Relaxed structures from a DFT study of a vacancy of O at the 180° domain wall on (100) in tetragonal PbTiO3

They can include metastable forms and reference structures, such as a clean host or a free molecule. Learned potentials proposed many of the starting structures, and made any amorphous part.

The defect with the wall at one place (O107Pb36Ti36, charge +2), relaxed in r2SCAN+rVV10:
179
Lattice="8.2658 0 0 0 7.8106 0 0.0004 0.0001 35.1343" pbc="T T T"
Pb 4.081 0.179 0.041
Pb 8.211 0.179 0.043
O 2.079 1.874 0
O 6.212 1.883 0.001
Pb 4.083 4.085 0.039
Pb 8.214 4.084 0.041
O 2.08 5.796 0
O 6.212 5.787 0
O 0.097 1.933 1.918
O 4.229 1.932 1.918
O 0.097 5.838 1.918
O 4.229 5.838 1.919
Ti 1.905 2.01 1.955
Ti 6.037 2.01 1.956
O 2.175 3.89 1.952
O 6.307 3.89 1.958
Ti 1.904 5.915 1.955
Ti 6.037 5.915 1.956
O 2.174 7.795 1.966
O 6.308 7.795 1.957
Pb 3.78 0.032 3.922
Pb 7.914 0.032 3.922
O 2.195 1.944 3.911
O 6.327 1.936 3.909
Pb 3.78 3.937 3.922
Pb 7.914 3.937 3.922
O 2.194 5.835 3.911
O 6.328 5.842 3.909
O 0.1 1.944 5.861
O 4.231 1.944 5.863
Ti 1.87 1.956 5.863
Ti 6.003 1.956 5.861
O 2.193 3.9 5.878
O 6.326 3.899 5.865
O 0.1 5.851 5.861
Ti 1.87 5.862 5.862
O 4.231 5.852 5.862
Ti 6.003 5.862 5.861
O 2.196 7.805 5.859
O 6.327 7.805 5.865
Pb 3.774 0 7.805
Pb 7.907 0 7.807
O 2.187 1.929 7.826
O 6.32 1.944 7.819
Pb 3.775 3.905 7.807
Pb 7.907 3.905 7.807
O 2.187 5.867 7.826
O 6.32 5.852 7.819
O 0.098 1.946 9.78
O 4.228 1.948 9.786
Ti 6.001 1.949 9.761
Ti 1.868 1.952 9.768
O 2.191 3.899 9.76
O 6.325 3.898 9.774
Ti 1.867 5.848 9.768
O 4.228 5.848 9.786
O 0.098 5.85 9.78
Ti 6.001 5.851 9.761
O 2.186 7.804 9.819
O 6.324 7.804 9.781
O 2.181 1.994 11.749
O 6.33 1.953 11.725
Pb 3.774 3.9 11.685
Pb 7.925 3.899 11.692
O 2.181 5.801 11.749
O 6.33 5.841 11.725
Pb 3.771 7.805 11.678
Pb 7.919 7.805 11.687
O 2.226 7.802 13.611
O 0.092 1.929 13.692
Ti 1.859 1.93 13.692
Ti 6.038 1.941 13.657
O 4.243 1.994 13.715
O 6.335 3.896 13.697
O 4.245 5.798 13.716
O 0.091 5.864 13.692
Ti 1.857 5.867 13.692
Ti 6.041 5.857 13.657
O 6.275 7.802 13.672
O 2.176 3.897 13.818
Pb 3.926 3.906 15.439
Pb 3.932 7.805 15.451
O 6.297 1.956 15.626
Pb 7.849 3.898 15.643
O 6.298 5.832 15.626
O 2.193 1.742 15.683
O 2.195 6.045 15.682
Pb 7.931 7.807 15.676
O 6.25 3.893 17.546
O 6.276 7.801 17.535
O 0.175 1.793 17.551
O 4.124 1.814 17.561
Ti 5.908 1.925 17.58
Ti 1.937 2.085 17.578
O 2.083 3.894 17.572
Ti 1.936 5.705 17.58
Ti 5.912 5.881 17.58
O 0.177 5.993 17.555
O 4.128 5.973 17.557
O 2.151 1.692 19.428
O 2.167 6.063 19.435
Pb 7.93 0.021 19.484
O 6.272 1.933 19.473
Pb 7.842 3.916 19.543
O 6.268 5.839 19.475
Pb 3.928 0.014 19.73
Pb 3.953 3.938 19.772
O 2.07 3.884 21.245
O 0.029 1.923 21.417
O 4.189 1.986 21.407
O 6.234 3.888 21.378
O 4.195 5.782 21.412
O 0.025 5.853 21.426
O 6.181 7.795 21.433
Ti 1.84 1.96 21.452
Ti 6.034 1.965 21.515
Ti 1.839 5.892 21.459
Ti 6.046 5.89 21.516
O 2.126 7.791 21.543
O 6.082 1.937 23.403
O 1.917 2.02 23.375
O 1.935 5.727 23.377
O 6.078 5.815 23.405
Pb 0.115 0.067 23.496
Pb 4.211 0.058 23.548
Pb 0.13 3.954 23.507
Pb 4.219 3.975 23.539
O 3.961 1.945 25.295
O 8.105 1.932 25.319
O 6.011 3.897 25.348
O 3.96 5.843 25.297
O 8.109 5.857 25.314
O 1.896 7.801 25.252
O 6.004 7.801 25.329
Ti 2.161 1.976 25.381
Ti 6.31 1.972 25.392
O 1.87 3.896 25.377
Ti 2.159 5.873 25.379
Ti 6.315 5.876 25.392
O 1.887 1.908 27.294
O 6.011 1.936 27.304
O 1.885 5.879 27.293
O 6.014 5.851 27.304
Pb 0.288 0.013 27.4
Pb 4.426 0.011 27.392
Pb 0.295 3.918 27.39
Pb 4.429 3.918 27.389
O 1.896 3.897 29.223
O 6.024 3.897 29.245
O 6.025 7.803 29.248
O 3.986 1.939 29.259
O 8.119 1.941 29.251
Ti 2.213 1.956 29.301
Ti 6.344 1.958 29.303
O 8.12 5.849 29.253
Ti 2.213 5.864 29.301
O 3.986 5.851 29.257
Ti 6.346 5.863 29.303
O 1.888 7.803 29.262
O 1.907 1.944 31.213
O 6.042 1.932 31.216
O 1.909 5.825 31.213
O 6.042 5.837 31.216
Pb 0.314 0.034 31.281
Pb 4.446 0.033 31.281
Pb 0.313 3.938 31.283
Pb 4.446 3.939 31.281
O 1.958 7.79 33.143
O 4.021 1.927 33.197
O 8.155 1.925 33.197
Ti 2.209 2.005 33.209
Ti 6.343 2.005 33.208
O 1.953 3.885 33.163
O 6.089 3.885 33.154
O 4.021 5.829 33.196
O 8.155 5.83 33.196
Ti 2.209 5.91 33.208
Ti 6.343 5.91 33.208
O 6.088 7.79 33.155
